Relaxed point defects in Y2PtGe (P21/m)

Each is one defect in a periodic cell, named by the atoms that it adds and removes. Nearby atoms may have rearranged, and its site needn't be the most stable one. Unless it was free, the lattice is the bulk crystal's, which may come from another functional.

One interstitial N atom (Ge12NPt12Y24), relaxed in r2SCAN with the lattice free:
49
Lattice="0.0138 8.6219 0.0059 8.4966 -12.9244 -7.3369 -0.4176 -0.0106 -14.7082" pbc="T T T"
Y 8.159 -11.853 -18.807
Y 8.165 -7.528 -18.79
Y 5.329 -5.373 -17.957
Y 5.349 -1.07 -17.936
Pt 8.184 -9.7 -16.824
Pt 8.194 -5.383 -16.834
Pt 2.366 3.223 -16.819
Pt 2.468 -1.052 -16.715
Ge 4.065 -3.24 -16.191
Ge 4.078 1.111 -16.22
Y 6.929 -7.528 -15.329
Y 6.943 -3.261 -15.325
Y 1.128 1.086 -15.323
Y 1.139 5.377 -15.319
Y 3.84 -5.38 -14.087
Y 3.837 -1.071 -14.072
Ge 6.68 -9.74 -13.21
Ge 6.662 -5.327 -13.198
Ge 0.918 -1.078 -13.196
Ge 0.931 3.237 -13.175
Pt 8.138 -7.757 -12.672
Pt 2.581 -3.234 -12.573
Pt 2.592 1.081 -12.573
Y 5.449 -7.543 -11.45
Y 5.454 -3.248 -11.439
Y 2.629 -1.084 -10.599
Y 2.628 3.24 -10.588
Pt 5.472 -5.383 -9.47
Pt 5.486 -1.077 -9.472
Ge 7.168 -7.534 -8.879
Ge 1.366 1.061 -8.898
Ge 7.162 -3.231 -8.847
Ge 1.372 5.389 -8.85
Y 4.244 -3.229 -7.96
Y 4.245 1.084 -7.968
Y 1.155 3.16 -6.771
Y 6.988 -9.671 -6.74
Y 6.974 -5.389 -6.731
Y 1.197 -1.082 -6.673
Ge 4.029 -5.394 -5.831
Ge 4.143 -1.019 -5.849
Pt 5.75 -7.522 -5.206
Pt 5.769 -3.214 -5.233
Pt -0.128 1.123 -5.231
N 1.13 6.443 -4.789
Y 2.863 -3.175 -4.097
Y 2.785 1.067 -4.089
Y -0.003 7.524 -3.27
Y -0.082 3.184 -3.233

One interstitial F atom (FGe16Pt16Y32), relaxed in r2SCAN with the lattice free:
65
Lattice="-11.6276 0 -0.0385 -8.9315 -8.5434 -7.42 8.9315 -8.5434 7.42" pbc="T T T"
Ge -13.388 -9.606 -5.928
Ge -7.525 -9.606 -5.701
Pt -17.516 -7.473 -5.288
Pt -11.714 -7.482 -5.31
Y -14.688 -11.735 -4.172
Y -14.688 -7.477 -4.172
Y -8.873 -11.746 -4.143
Y -8.873 -7.465 -4.143
Y -11.712 -9.606 -3.322
Y -11.707 -5.342 -3.306
Y -5.91 -5.347 -3.289
Y -5.882 -9.606 -3.218
Pt -8.878 -13.894 -2.156
Pt -3.083 -13.855 -2.168
Pt -8.875 -9.606 -2.163
Pt -3.083 -5.356 -2.168
Pt -8.878 -5.317 -2.156
Pt -3.036 -9.606 -2.129
Ge -12.998 -11.745 -1.57
Ge -12.998 -7.466 -1.57
Ge -13.095 -3.313 -1.628
Ge -7.193 -11.749 -1.529
Ge -7.193 -7.462 -1.529
Ge -7.184 -3.216 -1.539
Y -10.131 -16.133 -0.675
Y -10.116 -11.739 -0.661
Y -10.116 -7.472 -0.661
Y -10.131 -3.078 -0.675
Y -4.304 -16.014 -0.647
Y -4.3 -11.751 -0.629
Y -4.3 -7.46 -0.629
Y -4.304 -3.197 -0.647
Y -7.367 -13.9 0.599
Y -1.547 -13.886 0.61
Y -7.381 -9.606 0.598
Y -1.557 -9.606 0.625
Y -7.367 -5.311 0.599
Y -1.547 -5.325 0.61
Y -7.35 -1.062 0.613
Y -1.507 -1.062 0.564
Ge -4.473 -13.885 1.514
Ge 1.343 -13.923 1.484
Ge -4.489 -9.606 1.516
Ge 1.317 -9.606 1.525
Ge -4.473 -5.326 1.514
Ge 1.343 -5.288 1.484
Pt -8.626 -11.753 2.093
Pt -2.797 -11.745 2.132
Pt -8.626 -7.458 2.093
Pt -2.797 -7.466 2.132
Pt -8.585 -3.195 2.132
Pt -2.783 -3.185 2.11
Y -5.768 -11.75 3.233
Y 0.066 -11.783 3.239
Y -5.768 -7.461 3.233
Y 0.066 -7.428 3.239
Y -2.782 -9.606 4.105
Y 3.021 -9.606 4.108
Y -2.775 -5.326 4.114
Y 3.022 -5.32 4.131
Pt 0.26 -9.606 5.156
Pt 5.884 -9.606 5.251
Ge -4.164 -7.355 5.792
Ge 1.747 -7.452 5.881
F -2.432 -9.606 6.392

One interstitial Be atom (BeGe16Pt16Y32), relaxed in r2SCAN with the lattice free:
65
Lattice="-11.5782 0 0.0045 -8.8669 -8.6254 -7.3568 8.8669 -8.6254 7.3568" pbc="T T T"
Ge -13.36 -9.717 -5.825
Ge -7.565 -9.7 -5.848
Pt -17.456 -7.556 -5.232
Pt -11.709 -7.592 -5.18
Y -14.613 -11.861 -4.085
Y -8.816 -11.861 -4.121
Y -14.629 -7.527 -4.12
Y -8.818 -7.55 -4.101
Y -5.881 -5.385 -3.266
Y -11.635 -5.324 -3.302
Y -11.647 -9.721 -3.242
Y -5.875 -9.705 -3.249
Pt -3.046 -5.373 -2.157
Pt -3.024 -14.052 -2.146
Pt -8.798 -14.032 -2.149
Pt -8.798 -9.689 -2.149
Pt -3.024 -9.669 -2.146
Pt -8.813 -5.394 -2.118
Ge -12.9 -7.463 -1.63
Ge -7.105 -11.861 -1.526
Ge -7.13 -7.539 -1.519
Ge -12.932 -3.235 -1.535
Ge -7.124 -3.235 -1.471
Ge -12.897 -11.861 -1.422
Y -9.999 -11.861 -0.691
Y -10.055 -16.193 -0.627
Y -4.293 -16.214 -0.636
Y -4.245 -11.861 -0.634
Y -10.055 -7.529 -0.627
Y -4.293 -7.507 -0.636
Y -10.065 -3.235 -0.608
Y -4.274 -3.235 -0.622
Y -1.599 -14.345 0.54
Y -1.599 -9.376 0.54
Y -7.363 -14.014 0.607
Y -7.363 -9.707 0.607
Y -7.347 -5.382 0.621
Y -1.568 -5.383 0.609
Y -7.347 -1.088 0.621
Y -1.568 -1.087 0.609
Be -0.771 -11.861 0.806
Ge -4.464 -13.983 1.522
Ge 1.205 -13.944 1.453
Ge 1.205 -9.777 1.453
Ge -4.464 -9.738 1.522
Ge -4.494 -5.379 1.532
Ge 1.302 -5.396 1.509
Pt -2.699 -11.861 1.926
Pt -8.578 -11.861 2.118
Pt -8.589 -7.54 2.124
Pt -8.581 -3.235 2.145
Pt -2.799 -3.235 2.13
Pt -2.842 -7.504 2.177
Y -5.781 -11.861 3.237
Y -5.762 -7.569 3.237
Y 0.132 -11.861 3.345
Y 0.049 -7.546 3.256
Y -2.768 -9.772 4.054
Y 2.985 -9.71 4.09
Y -2.78 -5.374 4.115
Y 2.992 -5.39 4.108
Pt 0.054 -9.702 5.239
Pt 5.821 -9.723 5.2
Ge -4.034 -7.633 5.726
Ge 1.737 -7.557 5.838

One interstitial Zn atom (Ge16Pt16Y32Zn), relaxed in r2SCAN with the lattice free:
65
Lattice="-11.5976 0 0.0115 -8.8773 -8.6274 -7.373 8.8773 -8.6274 7.373" pbc="T T T"
Ge -7.646 -9.79 -5.916
Ge -13.351 -9.726 -5.853
Pt -17.463 -7.557 -5.237
Pt -11.71 -7.512 -5.194
Y -14.644 -11.872 -4.129
Y -14.637 -7.579 -4.125
Y -8.811 -7.575 -4.119
Y -8.715 -11.872 -3.913
Y -11.647 -9.77 -3.297
Y -5.868 -9.727 -3.276
Y -11.636 -5.391 -3.264
Y -5.857 -5.404 -3.266
Pt -3.031 -14.009 -2.164
Pt -3.031 -9.735 -2.164
Pt -8.774 -5.426 -2.18
Pt -3.005 -5.431 -2.159
Pt -8.814 -14.043 -2.093
Pt -8.814 -9.702 -2.093
Ge -12.913 -7.635 -1.622
Ge -12.933 -11.872 -1.529
Ge -7.128 -7.568 -1.529
Ge -12.906 -3.245 -1.543
Ge -7.063 -3.245 -1.545
Ge -7.101 -11.872 -1.441
Y -9.915 -3.245 -0.764
Y -4.292 -16.141 -0.652
Y -4.292 -7.603 -0.652
Y -10.059 -16.188 -0.624
Y -10.07 -11.872 -0.59
Y -4.251 -11.872 -0.618
Y -10.059 -7.557 -0.624
Y -4.218 -3.245 -0.639
Y -1.631 -5.728 0.54
Y -1.631 -0.762 0.54
Y -7.344 -14.032 0.628
Y -1.553 -14.024 0.606
Y -7.344 -9.713 0.628
Y -1.553 -9.721 0.606
Y -7.358 -5.401 0.609
Y -7.358 -1.088 0.609
Zn -0.57 -3.245 0.844
Ge -4.482 -14.024 1.531
Ge 1.322 -14.046 1.507
Ge -4.482 -9.72 1.531
Ge 1.322 -9.698 1.507
Ge -4.474 -5.391 1.52
Ge 1.232 -5.327 1.457
Pt -2.831 -3.245 2.015
Pt -8.58 -11.872 2.146
Pt -2.784 -11.872 2.122
Pt -8.586 -7.56 2.136
Pt -8.575 -3.245 2.129
Pt -2.832 -7.605 2.179
Y 0.081 -11.872 3.217
Y -5.759 -7.538 3.248
Y -5.743 -11.872 3.261
Y 0.066 -7.542 3.254
Y -2.759 -9.726 4.109
Y 3.02 -9.713 4.107
Y 3.01 -5.391 4.097
Y -2.769 -5.347 4.076
Pt 0.103 -9.691 5.193
Pt 5.872 -9.686 5.214
Ge -4.035 -7.482 5.751
Ge 1.749 -7.549 5.844

One interstitial Ni atom (Ge16NiPt16Y32), relaxed in r2SCAN with the lattice free:
65
Lattice="-11.6114 0 0.023 -8.8809 -8.5926 -7.3555 8.8809 -8.5926 7.3555" pbc="T T T"
Ge -7.627 -9.773 -5.895
Ge -13.378 -9.669 -5.833
Pt -17.487 -7.528 -5.223
Pt -11.712 -7.491 -5.195
Y -14.647 -11.824 -4.111
Y -8.822 -7.553 -4.115
Y -14.648 -7.542 -4.101
Y -8.796 -11.824 -3.996
Y -11.677 -9.713 -3.266
Y -5.875 -9.686 -3.271
Y -11.653 -5.375 -3.251
Y -5.86 -5.391 -3.261
Pt -8.779 -5.413 -2.174
Pt -8.831 -13.984 -2.098
Pt -3.027 -13.958 -2.148
Pt -8.831 -9.664 -2.098
Pt -3.027 -9.691 -2.148
Pt -3.001 -5.397 -2.139
Ge -12.936 -7.572 -1.57
Ge -7.071 -3.232 -1.551
Ge -12.954 -11.824 -1.502
Ge -7.13 -11.824 -1.473
Ge -7.137 -7.542 -1.518
Ge -12.93 -3.232 -1.495
Y -9.936 -3.232 -0.742
Y -10.074 -16.128 -0.615
Y -4.282 -16.092 -0.636
Y -10.082 -11.824 -0.596
Y -4.266 -11.824 -0.62
Y -4.282 -7.557 -0.636
Y -10.074 -7.521 -0.615
Y -4.229 -3.232 -0.619
Y -7.357 -13.967 0.633
Y -1.557 -13.976 0.611
Y -7.357 -9.682 0.633
Y -1.557 -9.672 0.611
Y -1.611 -5.55 0.581
Y -7.359 -5.383 0.616
Y -7.359 -1.08 0.616
Y -1.611 -0.914 0.581
Ni -0.455 -3.232 0.734
Ge -4.492 -13.964 1.533
Ge 1.321 -13.987 1.5
Ge -4.492 -9.685 1.533
Ge 1.321 -9.662 1.5
Ge -4.497 -5.387 1.522
Ge 1.254 -5.283 1.461
Pt -8.605 -11.824 2.149
Pt -2.799 -11.824 2.124
Pt -8.606 -7.528 2.132
Pt -8.573 -3.232 2.136
Pt -2.82 -3.232 2.065
Pt -2.831 -7.565 2.161
Y 0.069 -11.824 3.214
Y 0.059 -7.503 3.24
Y -5.747 -11.824 3.292
Y -5.767 -7.514 3.255
Y -2.772 -9.681 4.104
Y 3.021 -9.665 4.094
Y 3.006 -5.371 4.085
Y -2.796 -5.343 4.09
Pt 5.88 -9.66 5.217
Pt 0.102 -9.643 5.181
Ge -4.055 -7.485 5.785
Ge 1.743 -7.514 5.837

One interstitial C atom (CGe16Pt16Y32), relaxed in r2SCAN with the lattice free:
65
Lattice="-11.5835 0 -0.0272 -8.8909 -8.6049 -7.3591 8.8909 -8.605 7.3591" pbc="T T T"
Ge -13.372 -9.714 -5.782
Ge -7.577 -9.678 -5.828
Pt -17.431 -7.501 -5.302
Pt -11.698 -7.514 -5.241
Y -14.622 -11.847 -4.081
Y -8.831 -11.815 -4.084
Y -14.622 -7.497 -4.141
Y -8.816 -7.508 -4.113
Y -5.87 -9.609 -3.261
Y -11.647 -5.359 -3.27
Y -5.854 -5.359 -3.292
Y -11.664 -9.646 -3.24
Pt -8.823 -13.964 -2.114
Pt -8.858 -9.618 -2.131
Pt -2.99 -9.615 -2.139
Pt -8.822 -5.359 -2.145
Pt -3.028 -5.359 -2.137
Pt -3.021 -13.964 -1.948
Ge -12.973 -11.83 -1.521
Ge -7.212 -11.666 -1.527
Ge -12.931 -7.474 -1.522
Ge -7.148 -7.484 -1.517
Ge -12.931 -3.244 -1.522
Ge -7.148 -3.234 -1.517
Y -4.338 -16.282 -0.584
Y -10.066 -16.121 -0.623
C -4.835 -13.964 -0.588
Y -10.066 -11.807 -0.623
Y -4.338 -11.646 -0.584
Y -10.068 -7.476 -0.608
Y -4.27 -7.499 -0.616
Y -10.068 -3.242 -0.608
Y -4.27 -3.219 -0.616
Y -7.189 -13.964 0.465
Y -1.521 -13.964 0.648
Y -7.352 -9.585 0.636
Y -1.551 -9.642 0.637
Y -7.352 -1.133 0.636
Y -1.551 -1.076 0.637
Y -7.353 -5.359 0.667
Y -1.531 -5.359 0.656
Ge -4.421 -13.964 1.427
Ge 1.373 -13.964 1.503
Ge 1.314 -9.645 1.531
Ge -4.463 -5.359 1.506
Ge -4.481 -9.609 1.577
Ge 1.348 -5.359 1.607
Pt -8.541 -11.822 2.058
Pt -2.807 -11.809 2.118
Pt -2.794 -7.503 2.145
Pt -2.794 -3.215 2.145
Pt -8.571 -7.479 2.215
Pt -8.571 -3.239 2.215
Y -5.731 -11.826 3.218
Y 0.075 -11.815 3.247
Y -5.731 -7.475 3.278
Y 0.06 -7.507 3.275
Y -2.773 -9.677 4.119
Y 3.021 -9.714 4.098
Y -2.792 -5.359 4.11
Y 3.05 -5.359 4.391
Pt 0.033 -9.705 5.228
Pt 5.901 -9.708 5.22
Ge 1.678 -7.657 5.832
Ge -4.082 -7.493 5.838

One interstitial O atom (Ge16OPt16Y32), relaxed in r2SCAN with the lattice free:
65
Lattice="-11.629 -0.0126 -0.0205 -8.9308 -8.6071 -7.3826 8.912 -8.5819 7.3757" pbc="T T T"
Ge -13.397 -9.682 -5.879
Ge -7.587 -9.675 -5.871
Pt -11.728 -7.556 -5.269
Pt -17.534 -7.539 -5.267
Y -14.668 -11.82 -4.14
Y -8.856 -11.82 -4.133
Y -14.689 -7.56 -4.123
Y -8.86 -7.53 -4.136
Y -11.705 -9.685 -3.277
Y -5.899 -9.67 -3.27
Y -11.714 -5.455 -3.257
Y -5.881 -5.367 -3.281
Pt -8.845 -13.968 -2.154
Pt -3.02 -13.975 -2.153
Pt -8.846 -9.67 -2.16
Pt -8.858 -5.377 -2.163
Pt -3.043 -9.672 -2.134
Pt -3.023 -5.38 -2.146
Ge -7.163 -7.502 -1.557
Ge -12.943 -3.239 -1.576
Ge -12.978 -11.822 -1.515
Ge -7.17 -11.825 -1.541
Ge -12.979 -7.543 -1.544
Ge -7.129 -3.235 -1.517
Y -10.095 -16.121 -0.654
Y -4.278 -16.148 -0.673
Y -10.095 -11.814 -0.653
Y -4.296 -11.832 -0.676
Y -10.09 -7.519 -0.644
Y -4.277 -7.509 -0.628
Y -10.072 -3.243 -0.638
Y -4.257 -3.219 -0.637
Y -1.557 -14.056 0.552
Y -7.392 -13.98 0.588
Y -7.349 -9.648 0.574
Y -7.347 -5.369 0.603
Y -1.537 -5.37 0.612
Y -7.346 -1.075 0.614
Y -1.529 -1.084 0.601
Y -1.524 -9.65 0.652
Ge -4.503 -14.029 1.486
Ge 1.303 -13.955 1.504
Ge -4.519 -9.635 1.475
Ge 1.414 -9.618 1.486
Ge -4.469 -5.352 1.506
Ge 1.346 -5.366 1.526
Pt -3.103 -12.034 1.991
Pt -8.589 -11.819 2.084
Pt -8.581 -7.505 2.108
Pt -2.801 -7.475 2.12
Pt -8.598 -3.223 2.12
Pt -2.779 -3.218 2.122
O -1.552 -10.714 2.559
Y -5.775 -11.831 3.237
Y -5.734 -7.519 3.223
Y 0.162 -11.759 3.264
Y 0.086 -7.518 3.261
Y -2.735 -9.674 4.071
Y 3.049 -9.649 4.097
Y -2.77 -5.363 4.099
Y 3.05 -5.366 4.104
Pt 5.901 -9.668 5.211
Pt 0.153 -9.644 5.315
Ge -4.04 -7.543 5.804
Ge 1.786 -7.495 5.845

One interstitial B atom (BGe16Pt16Y32), relaxed in r2SCAN with the lattice free:
65
Lattice="-11.5911 0 -0.0193 -8.8917 -8.6075 -7.3664 8.8917 -8.6075 7.3664" pbc="T T T"
Ge -13.335 -9.686 -5.967
Ge -7.532 -9.686 -5.881
Pt -17.447 -7.546 -5.308
Pt -11.676 -7.508 -5.235
Y -14.629 -11.804 -4.162
Y -14.629 -7.569 -4.162
Y -8.814 -11.828 -4.129
Y -8.814 -7.545 -4.129
Y -11.651 -9.686 -3.272
Y -5.863 -9.686 -3.304
Y -11.657 -5.384 -3.255
Y -5.875 -5.44 -3.291
Pt -2.988 -13.944 -2.188
Pt -8.824 -9.686 -2.155
Pt -3.031 -9.686 -2.151
Pt -2.988 -5.428 -2.188
Pt -8.853 -13.955 -2.148
Pt -8.853 -5.418 -2.148
Ge -12.976 -3.194 -1.558
Ge -12.931 -11.815 -1.543
Ge -7.141 -11.818 -1.53
Ge -12.931 -7.558 -1.543
Ge -7.141 -7.555 -1.53
Ge -7.169 -3.352 -1.53
B -4.774 -1.079 -0.703
Y -10.058 -16.141 -0.635
Y -4.327 -15.827 -0.587
Y -10.069 -11.812 -0.624
Y -4.263 -11.824 -0.63
Y -10.069 -7.561 -0.624
Y -4.263 -7.549 -0.63
Y -4.327 -3.546 -0.587
Y -10.058 -3.232 -0.635
Y -7.224 -1.079 0.479
Y -1.543 -13.971 0.615
Y -7.359 -13.918 0.624
Y -7.354 -9.686 0.642
Y -1.533 -9.686 0.631
Y -7.359 -5.455 0.624
Y -1.543 -5.402 0.615
Y -1.544 -1.079 0.636
Ge 1.312 -13.985 1.509
Ge -4.471 -9.686 1.516
Ge 1.312 -5.388 1.509
Ge -4.491 -13.919 1.607
Ge 1.336 -9.686 1.559
Ge -4.491 -5.453 1.607
Pt -2.782 -11.831 2.13
Pt -2.782 -7.542 2.13
Pt -2.785 -3.257 2.131
Pt -8.555 -3.219 2.058
Pt -8.586 -11.815 2.179
Pt -8.586 -7.558 2.179
Y -5.753 -11.787 3.276
Y 0.068 -11.844 3.257
Y -5.753 -7.585 3.276
Y 0.068 -7.529 3.257
Y -2.755 -9.686 4.085
Y -2.766 -5.381 4.111
Y 3.017 -5.325 4.075
Y 2.984 -9.686 4.278
Pt 0.053 -9.686 5.222
Pt 5.839 -9.686 5.454
Ge -4.085 -7.571 5.809
Ge 1.723 -7.414 5.836
